Relaxed structures: ZnS0.25Se0.4375Te0.3125/Ge on Ge(110)

Each layer is strained to the substrate's lattice, and an alloy is one quasirandom cell.

Bulk ZnS0.25Se0.4375Te0.3125, strained in its (110) plane (4 S, 7 Se, 5 Te and 16 Zn atoms), relaxed in r2SCAN+rVV10:
32
Lattice="7.9903 0 0 0 11.3 0 0 0 8.1615" pbc="T T T"
Zn 0.08 5.499 0.95
S 1.986 4.12 1.018
Se 5.997 4.129 1.018
Zn 3.91 5.429 1.017
S 1.994 9.967 1.021
Se 5.995 10.012 0.996
Zn 0.073 11.295 1.024
Zn 3.919 0.022 1.072
Zn 2.048 2.746 2.904
Zn 5.995 8.593 2.926
Se 0.022 1.395 3.018
S 3.96 1.382 3.016
Zn 5.93 2.713 3.043
Te 0.033 7.061 3.024
Te 3.953 7.073 3.015
Zn 1.983 8.763 3.076
Zn 3.846 0.125 5.038
Zn 0.151 0.109 5.093
Te 1.99 4.13 5.102
Se 6.009 4.105 5.103
Zn 4.097 5.59 5.103
S 1.994 9.99 5.11
Te 5.996 9.971 5.108
Zn 7.903 5.662 5.195
Zn 1.932 8.695 7.142
Se 0.026 1.385 7.18
Se 3.968 1.365 7.176
Zn 5.981 2.747 7.154
Se 0.049 7.07 7.195
Te 3.963 7.073 7.189
Zn 2.008 2.775 7.297
Zn 6.085 8.507 7.259

A superlattice of the two layers (64 Ge, 8 S, 14 Se, 10 Te and 32 Zn atoms), relaxed in r2SCAN:
128
Lattice="7.9903 0 0 0 11.3 0 0 0 32.3036" pbc="T T T"
Zn 3.91 5.465 0.84
Zn 0.083 5.458 0.891
Zn 0.092 11.245 0.931
Zn 3.903 0.012 1.012
S 2.006 4.039 0.955
Se 5.982 9.898 0.953
Se 5.98 4.072 1.063
S 2.009 9.843 1.054
Zn 2.038 2.599 2.846
Zn 5.993 8.446 2.889
Se 0.015 1.242 3.015
S 3.949 1.243 3.049
Zn 5.917 2.552 3.04
Te 3.948 6.937 2.987
Te 0.032 6.924 3.051
Zn 1.982 8.616 3.101
Te 1.979 3.998 5.043
Zn 3.842 11.291 5.05
Se 6.005 3.974 5.079
Zn 4.09 5.452 5.072
Te 5.991 9.838 5.066
S 1.987 9.862 5.112
Zn 0.143 11.28 5.099
Zn 7.896 5.531 5.213
Zn 5.971 2.622 7.125
Zn 1.926 8.553 7.115
Se 3.962 1.242 7.166
Se 0.016 1.263 7.17
Zn 2.002 2.651 7.244
Se 0.041 6.939 7.199
Te 3.956 6.932 7.163
Zn 6.074 8.369 7.217
S 1.982 3.996 9.129
Se 5.992 4.003 9.143
Zn 0.074 5.37 9.104
S 1.987 9.834 9.131
Se 5.987 9.866 9.119
Zn 3.908 5.304 9.165
Zn 0.064 11.155 9.159
Zn 3.916 11.182 9.201
Zn 2.036 2.606 10.996
Zn 5.99 8.449 11.049
S 3.952 1.25 11.129
Zn 5.922 2.569 11.141
Se 0.014 1.256 11.15
Te 0.031 6.919 11.189
Te 3.945 6.931 11.184
Zn 1.976 8.628 11.162
Zn 3.848 11.296 13.148
Te 1.985 3.946 13.213
Se 6.002 3.938 13.191
Te 5.99 9.848 13.215
S 1.992 9.878 13.156
Zn 0.141 11.275 13.238
Zn 4.09 5.4 13.257
Zn 7.896 5.466 13.337
Zn 1.912 8.642 15.203
Se 0.005 1.314 15.337
Se 3.985 1.297 15.29
Se 0.026 6.972 15.283
Te 3.984 7.006 15.284
Zn 5.977 2.785 15.371
Zn 6.103 8.495 15.439
Zn 2.009 2.737 15.511
Ge 1.975 9.942 17.229
Ge 1.99 4.265 17.331
Ge 5.999 4.268 17.26
Ge 6.019 9.94 17.317
Ge 3.997 0.003 17.42
Ge 0.004 5.68 17.434
Ge 0.003 0.046 17.476
Ge 3.991 5.63 17.525
Ge 4.002 1.572 19.32
Ge 6.003 2.989 19.343
Ge 0.002 7.225 19.334
Ge 2.002 8.629 19.307
Ge 0.005 1.585 19.371
Ge 1.999 2.982 19.392
Ge 4.001 7.221 19.37
Ge 5.996 8.635 19.371
Ge 0.005 0.129 21.339
Ge 4.002 0.14 21.32
Ge 0.008 5.79 21.327
Ge 2.006 10.022 21.329
Ge 2.008 4.383 21.381
Ge 5.994 4.383 21.351
Ge 4 5.8 21.358
Ge 5.995 10.024 21.371
Ge 0.009 1.554 23.329
Ge 4 1.555 23.324
Ge 6 2.965 23.346
Ge 0.008 7.207 23.325
Ge 4.001 7.209 23.346
Ge 2.005 8.623 23.346
Ge 2.004 2.967 23.365
Ge 5.999 8.617 23.364
Ge 0.007 0.149 25.327
Ge 4.003 0.149 25.328
Ge 6 4.375 25.349
Ge 0.009 5.787 25.319
Ge 4 5.785 25.324
Ge 6.001 10.041 25.347
Ge 2.004 4.372 25.361
Ge 2.004 10.037 25.354
Ge 0.002 1.55 27.326
Ge 4.005 1.548 27.337
Ge 0.001 7.208 27.304
Ge 4.006 7.209 27.299
Ge 5.999 8.621 27.333
Ge 2.003 2.959 27.361
Ge 6 2.972 27.361
Ge 2.004 8.611 27.356
Ge 0.002 0.144 29.32
Ge 4.001 0.139 29.339
Ge 2.002 4.425 29.326
Ge 0.007 5.836 29.315
Ge 3.997 5.832 29.298
Ge 5.999 10.019 29.342
Ge 5.998 4.41 29.358
Ge 2 10.035 29.367
Ge 5.994 2.811 31.232
Ge 2 2.86 31.206
Ge 5.993 8.463 31.243
Ge 2.001 8.523 31.32
Ge 0.022 1.446 31.376
Ge 3.976 1.448 31.397
Ge 0.017 7.077 31.421
Ge 3.982 7.08 31.387
